Relaxed surfaces of CdAl4As4Se (Imm2)

Miller indices refer to the conventional cell with roughly a = 4.0 Å, b = 20.4 Å, c = 5.8 Å. A slab's termination, or an adsorbate's site, needn't be the most stable one. Unless it was free, the lattice is the bulk crystal's, which may come from another functional.

A (010) slab (8 Al, 8 As, 2 Cd and 2 Se atoms), relaxed in r2SCAN with the first 8 atoms held:
20
Lattice="4.0388 0 0 0 5.7919 0 0 0 32.6104" pbc="T T F"
Al 2.019 2.953 13.099
As 0 4.318 13.052
Se 2.019 1.725 15.236
Cd 0 5.719 15.236
Al 2.019 2.953 17.374
As 0 4.318 17.421
As 2.019 1.409 19.289
Al 0 5.776 19.376
As 2.019 1.579 6.992
Al 0 0.408 7.632
Al 2.019 2.869 9.088
As 0 4.303 9.13
Al 0 0 11.122
As 2.019 1.437 11.151
Al 2.019 2.886 21.268
As 0 4.323 21.384
As 2.019 1.401 23.219
Al 0 0.037 23.366
Cd 2.019 3.309 24.908
Se 0 4.819 25.556

A (010) slab (16 Al, 16 As, 4 Cd and 4 Se atoms), relaxed in r2SCAN:
40
Lattice="4.0388 0 0 0 11.5837 0 0 0 34.748" pbc="T T F"
Se 2.019 7.702 7.06
Cd 0 6.304 7.745
As 0 10.266 9.111
Al 2.019 8.906 9.215
As 0 4.235 9.303
Al 2.019 3.032 9.807
As 2.019 7.199 11.146
Al 0 11.383 11.217
Al 0 5.784 11.344
As 2.019 1.262 11.368
Al 2.019 8.588 13.201
Al 2.019 2.819 13.299
As 0 4.254 13.312
As 0 10.014 13.297
As 2.019 1.335 15.217
Al 0 5.796 15.238
As 2.019 7.15 15.18
Al 0 11.547 15.221
Cd 2.019 2.765 17.374
Se 0 4.556 17.374
Cd 2.019 8.54 17.374
Se 0 10.337 17.374
As 2.019 1.335 19.531
Al 0 5.796 19.51
Al 0 11.547 19.527
As 2.019 7.15 19.568
Al 2.019 2.819 21.449
As 0 4.254 21.436
Al 2.019 8.588 21.547
As 0 10.014 21.451
As 2.019 1.262 23.38
Al 0 5.784 23.404
Al 0 11.383 23.531
As 2.019 7.199 23.602
Al 2.019 3.032 24.941
As 0 4.235 25.445
Al 2.019 8.906 25.533
As 0 10.266 25.637
Cd 0 6.304 27.003
Se 2.019 7.702 27.688

A (152) slab (24 Al, 24 As, 6 Cd and 6 Se atoms), relaxed in r2SCAN with the first 20 atoms held:
60
Lattice="9.9396 0 0 3.2359 11.7615 0 0 0 24.8562" pbc="T T F"
As 5.837 1.17 11.319
Al 9.977 3.474 11.314
As 2.508 3.559 11.341
Al 6.69 5.767 11.347
As 9.127 5.76 11.266
Cd 3.286 8.259 11.306
Al 3.366 1.236 11.38
Al 9.973 10.646 11.448
As 12.409 10.72 11.413
Se 5.975 8.117 11.553
As 5.845 4.583 13.303
Cd 9.943 7.082 13.344
Al 0.084 0.059 13.418
Al 6.695 2.296 13.351
As 9.166 2.382 13.379
Al 3.408 4.589 13.385
As 5.791 11.754 13.357
Al 6.69 9.469 13.486
As 9.127 9.543 13.451
Se 2.693 6.94 13.591
As 5.844 8.169 6.868
As 5.822 1.544 7.064
As 2.52 3.668 7.091
As 9.158 5.993 7.105
Se 12.696 10.562 7.339
Al 6.821 6.153 7.722
Cd 10.081 11.065 7.699
Al 3.525 1.595 7.788
Al 10.161 3.886 7.793
Al 3.657 8.367 7.773
Cd 6.56 9.349 9.121
Al 6.585 2.364 9.247
Al 3.284 4.638 9.221
As 2.435 6.93 9.236
Al 9.923 6.915 9.241
As 9.078 2.31 9.291
As 5.757 4.707 9.344
Al 0.1 0.042 9.38
As 2.535 0.075 9.383
Se 9.247 9.284 9.488
As 2.559 3.411 15.339
As 5.869 1.167 15.393
As 12.428 10.551 15.369
Al 3.377 1.114 15.452
Al 10.07 3.406 15.474
Cd 6.587 5.775 15.535
As 5.823 8.283 15.464
Al 9.955 10.612 15.508
Al 3.382 8.254 15.629
Se 9.308 5.77 15.656
Al 0.377 0.275 16.921
Al 7.023 2.564 16.988
Al 10.341 7.484 17.025
Al 6.902 9.799 16.97
Cd 3.477 5.009 17.157
As 2.689 0.145 17.615
As 9.346 2.389 17.591
As 9.224 9.546 17.599
Se 6.039 4.504 17.849
As 2.655 7.38 17.78

A (100) slab (24 Al, 24 As, 6 Cd and 6 Se atoms), relaxed in r2SCAN:
60
Lattice="5.7919 0 0 0 20.368 0 0 0 24.4771" pbc="T T F"
As 4.227 2.274 6.86
As 4.227 18.094 6.86
As 4.226 6.208 7.043
Se 4.669 10.184 7.031
As 4.226 14.16 7.043
Cd 5.38 0 7.373
Al 5.43 4.167 7.651
Al 5.43 16.201 7.651
Al 5.521 8.055 7.811
Al 5.521 12.313 7.811
Se 1.799 0 9.018
Al 3.071 2.131 8.983
Al 3.071 18.237 8.983
As 1.513 4.064 9.203
Al 2.979 6.056 9.173
Cd 2.952 10.184 9.167
Al 2.979 14.312 9.173
As 1.513 16.304 9.203
As 1.54 8.033 9.357
As 1.54 12.336 9.357
Cd 0.041 0 11.086
As 4.388 2.178 11.08
As 4.388 18.19 11.08
Al 0.065 4.134 11.224
As 4.382 6.144 11.237
As 4.382 14.224 11.237
Al 0.065 16.234 11.224
Se 4.676 10.184 11.294
Al 0.144 8.059 11.387
Al 0.144 12.309 11.387
Al 3.04 2.125 13.09
Al 3.04 18.244 13.09
Se 1.78 0 13.183
As 1.486 4.04 13.24
As 1.486 16.328 13.24
Al 2.961 6.05 13.253
Al 2.961 14.318 13.253
As 1.492 8.006 13.397
Cd 2.937 10.184 13.391
As 1.492 12.362 13.397
As 4.436 2.152 15.12
As 4.436 18.217 15.12
Cd 0.056 0 15.31
Al 0.084 4.128 15.305
As 4.409 6.12 15.274
As 4.409 14.248 15.274
Al 0.084 16.24 15.305
Al 0.175 8.053 15.494
Se 4.695 10.184 15.459
Al 0.175 12.315 15.494
Al 2.625 2.129 16.666
Al 2.625 18.239 16.666
Al 2.535 6.017 16.827
Al 2.535 14.351 16.827
Cd 2.484 10.184 17.104
Se 1.773 0 17.446
As 1.33 3.976 17.434
As 1.33 16.392 17.434
As 1.331 7.91 17.617
As 1.331 12.458 17.617

A (110) slab (24 Al, 24 As, 6 Cd and 6 Se atoms), relaxed in r2SCAN with the first 22 atoms held:
60
Lattice="10.7786 0 0 3.1122 11.1578 0 0 0 26.2651" pbc="T T F"
Cd 10.042 0.281 11.152
Cd 11.598 5.86 11.152
As 1.703 1.055 11.577
As 3.259 6.634 11.577
Al 4.715 4.714 11.957
Al 6.271 10.293 11.957
As 5.436 0.028 12.344
As 6.993 5.607 12.344
Al 8.387 3.614 12.717
Al 9.943 9.193 12.717
Se 10.736 4.234 13.133
Se 12.292 9.813 13.133
Al 1.647 2.488 13.548
Al 3.204 8.067 13.548
As 3.871 3.471 13.921
As 5.427 9.05 13.921
Al 5.358 1.528 14.308
Al 6.914 7.107 14.308
As 7.597 2.418 14.689
As 9.154 7.997 14.689
Cd 9.285 0.493 15.113
Cd 10.841 6.071 15.113
Cd 3.107 3.816 7.199
As 4.062 6.317 7.346
As 2.353 1.199 7.438
As 6.295 0.011 8.2
As 7.913 5.591 8.234
Al 7.027 10.747 8.4
Al 5.619 4.976 8.533
Se 13.05 9.664 8.967
Se 11.481 4.136 9.071
Al 10.709 9.431 9.231
Al 9.136 3.857 9.294
Al 3.781 7.733 9.421
Al 2.279 2.276 9.59
As 6.064 8.902 9.837
As 4.614 3.248 10
Al 6.09 1.29 10.299
Al 7.617 6.97 10.282
As 9.885 7.773 10.747
As 8.329 2.166 10.761
As 0.947 1.237 15.51
As 2.518 6.806 15.515
Al 4.032 4.938 15.988
Al 5.535 10.492 15.96
As 4.71 0.212 16.263
As 6.354 5.812 16.427
Al 9.341 9.33 16.682
Al 7.689 3.633 16.837
Al 1.058 3.11 16.989
Al 2.753 8.641 17.018
Se 11.661 10.104 17.215
Se 9.965 4.511 17.287
Al 4.702 2.22 17.728
Al 6.538 7.879 17.862
As 3.046 3.922 18.025
As 4.728 9.481 18.067
As 8.699 8.456 18.834
As 6.733 2.566 18.917
Cd 9.395 11.092 19.05
